Relaxed crystal structures

Na2GeOSe2 (Cmc21), relaxed in r2SCANh:
{"group": "Cmc2_1", "cell": {"a": 14.096, "b": 6.935, "c": 5.627}, "sites": [["Na", "8b", 0.1417, 0.2048, 0], ["Ge", "4a", 0, 0.3722, 0.4232], ["O", "4a", 0, 0.4053, 0.0955], ["Se", "8b", 0.1424, 0.2276, 0.5016]]}

Li2BeGeO4 (Pc), relaxed in r2SCANh:
{"group": "Pn", "cell": {"a": 6.15, "b": 5.044, "c": 4.77, "beta": 89.82}, "sites": [["Ge", "2a", 0, 0.824, 0], ["Li", "2a", 0.497, 0.8193, -0.007], ["Be", "2a", 0.2485, 0.323, 0.0008], ["Li", "2a", 0.7486, 0.3403, -0.0088], ["O", "2a", 0.97, 0.807, 0.366], ["O", "2a", 0.5287, 0.8428, 0.4026], ["O", "2a", 0.2676, 0.3063, 0.3428], ["O", "2a", 0.7277, 0.3644, 0.4022]]}

Li3AlGeO5 (Pna21), relaxed in r2SCANh:
{"group": "Pna2_1", "cell": {"a": 5.369, "b": 15.704, "c": 4.859}, "sites": [["Li", "4a", 0.1604, 0.0036, 0], ["Li", "4a", 0.165, 0.1987, 0.0026], ["Ge", "4a", 0.1603, 0.4029, -0.0011], ["Li", "4a", 0.1802, 0.5991, 0.0027], ["Al", "4a", 0.1739, 0.7983, 0.0034], ["O", "4a", 0.1834, 0.9926, 0.3967], ["O", "4a", 0.1394, 0.2113, 0.4081], ["O", "4a", 0.1876, 0.3908, 0.3632], ["O", "4a", 0.1468, 0.6032, 0.4005], ["O", "4a", 0.1855, 0.8095, 0.3676]]}

Li2Be2GeO5 (Pna21), relaxed in r2SCANh:
{"group": "Pna2_1", "cell": {"a": 5.063, "b": 14.431, "c": 4.713}, "sites": [["Li", "4a", 0.1617, -0.0037, -0.0063], ["Li", "4a", 0.1631, 0.2019, 0], ["Ge", "4a", 0.1574, 0.4028, -0.0064], ["Be", "4a", 0.1803, 0.6093, 0.0049], ["Be", "4a", 0.166, 0.7935, 0.0021], ["O", "4a", 0.1975, 0.0089, 0.3988], ["O", "4a", 0.157, 0.2008, 0.413], ["O", "4a", 0.1459, 0.3858, 0.3666], ["O", "4a", 0.1567, 0.5993, 0.349], ["O", "4a", 0.1749, 0.81, 0.3475]]}

Li7Ge2O6F3 (P-31m), relaxed in r2SCANh:
{"group": "P-31m", "cell": {"a": 4.911, "c": 7.039}, "sites": [["Ge", "2c", "1/3", "2/3", 0], ["Li", "1a", 0, 0, 0], ["O", "6k", 0.3609, 0, 0.1499], ["Li", "6k", 0.6703, 0, 0.3382], ["F", "1b", 0, 0, 0.5], ["F", "2d", "1/3", "2/3", 0.5]]}

Li7Ge2O6F3 (Cmc21), relaxed in r2SCANh:
{"group": "Cmc2_1", "cell": {"a": 8.469, "b": 4.891, "c": 14.238}, "sites": [["Ge", "8b", 0.3332, 0.6677, 0], ["Li", "4a", 0, 0.6679, -0.0067], ["O", "4a", 0, 0.0254, 0.074], ["O", "8b", 0.1787, 0.4888, 0.074], ["O", "4a", 0, 0.3069, 0.925], ["O", "8b", 0.1806, 0.8485, 0.9249], ["Li", "4a", 0, 0.6695, 0.1598], ["Li", "8b", 0.3326, 0.6655, 0.178], ["F", "4a", 0, 0.3326, 0.2535], ["F", "8b", 0.3345, 0.3312, 0.2505], ["Li", "4a", 0, 0, 0.3323], ["Li", "8b", 0.3376, -0.0004, 0.3327]]}

Li2MgGeO4 (Pmn21), relaxed in r2SCANh:
{"group": "Pmn2_1", "cell": {"a": 6.291, "b": 5.449, "c": 4.967}, "sites": [["Ge", "2a", 0, 0.8263, 0], ["Mg", "2a", 0, 0.1684, 0.4922], ["Li", "4b", 0.2491, 0.3327, -0.0073], ["O", "2a", 0, 0.8308, 0.3534], ["O", "2a", 0, 0.133, 0.8881], ["O", "4b", 0.2696, 0.3236, 0.3881]]}

Li4Be3Ge2O9 (P63cm), relaxed in r2SCANh:
{"group": "P6_3cm", "cell": {"a": 4.821, "c": 13.908}, "sites": [["Ge", "4b", "1/3", "2/3", 0], ["Li", "2a", 0, 0, 0.0043], ["O", "6c", 0.3544, 0, 0.0736], ["O", "6c", 0.6414, 0, 0.9235], ["Be", "6c", 0.3374, 0, 0.1905], ["O", "2a", 0, 0, 0.2288], ["O", "4b", "1/3", "2/3", 0.2306], ["Li", "6c", 0.675, 0, 0.3301]]}

Li8Be3Ge4O15 (Cmc21), relaxed in r2SCANh:
{"group": "Cmc2_1", "cell": {"a": 8.416, "b": 4.863, "c": 23.386}, "sites": [["Ge", "8b", 0.333, 0.6682, 0], ["Li", "4a", 0, 0.6689, 0.0029], ["O", "4a", 0, 0.308, 0.9544], ["O", "8b", 0.1802, 0.8486, 0.955], ["O", "4a", 0, 0.0249, 0.0436], ["O", "8b", 0.1776, 0.4903, 0.0437], ["Be", "4a", 0, 0.0063, 0.113], ["Be", "8b", 0.1687, 0.4995, 0.1131], ["O", "4a", 0, 0.6686, 0.1357], ["O", "8b", 0.3333, 0.6684, 0.137], ["Li", "4a", 0, 0.3426, 0.1959], ["Li", "8b", 0.3369, 0.3312, 0.1957], ["O", "4a", 0, 0.0279, 0.2517], ["O", "8b", 0.179, 0.4888, 0.2515], ["Ge", "8b", 0.333, 0.6683, 0.297], ["Li", "4a", 0, 0.669, 0.2973], ["O", "4a", 0, 0.3095, 0.3426], ["O", "8b", 0.1797, 0.8481, 0.3419], ["Li", "4a", 0, 0.0017, 0.399], ["Li", "8b", 0.3405, -0.0012, 0.3989]]}

Li7Ge2O6F3 (Cmc21), relaxed in r2SCANh:
{"group": "Cmc2_1", "cell": {"a": 28.21, "b": 5.412, "c": 4.827}, "sites": [["Ge", "8b", 0.335, 0.1798, 0.492], ["O", "8b", 0.3868, 0.3203, 0.3981], ["O", "8b", 0.2831, 0.3188, 0.3977], ["O", "8b", 0.3348, 0.1344, 0.8628], ["Li", "8b", 0.3936, 0.3405, 0.0013], ["Li", "8b", 0.2751, 0.3412, 0], ["Li", "8b", 0.4458, 0.1635, 0.5042], ["Li", "4a", 0, 0.1637, 0.5066], ["F", "8b", 0.4467, 0.1673, 0.8935], ["F", "4a", 0, 0.1648, 0.8933]]}

Li7Ge2O6F3 (R-3), relaxed in r2SCANh:
{"group": "R-3", "cell": {"a": 4.912, "c": 21.109}, "sites": [["Ge", "6c", 0, 0, 0.3333], ["Li", "3a", 0, 0, 0], ["O", "18f", 0.3613, 0.0001, 0.05], ["Li", "18f", 0.6717, -0.0022, 0.1127], ["F", "6c", 0, 0, 0.165], ["F", "3b", 0, 0, 0.5]]}
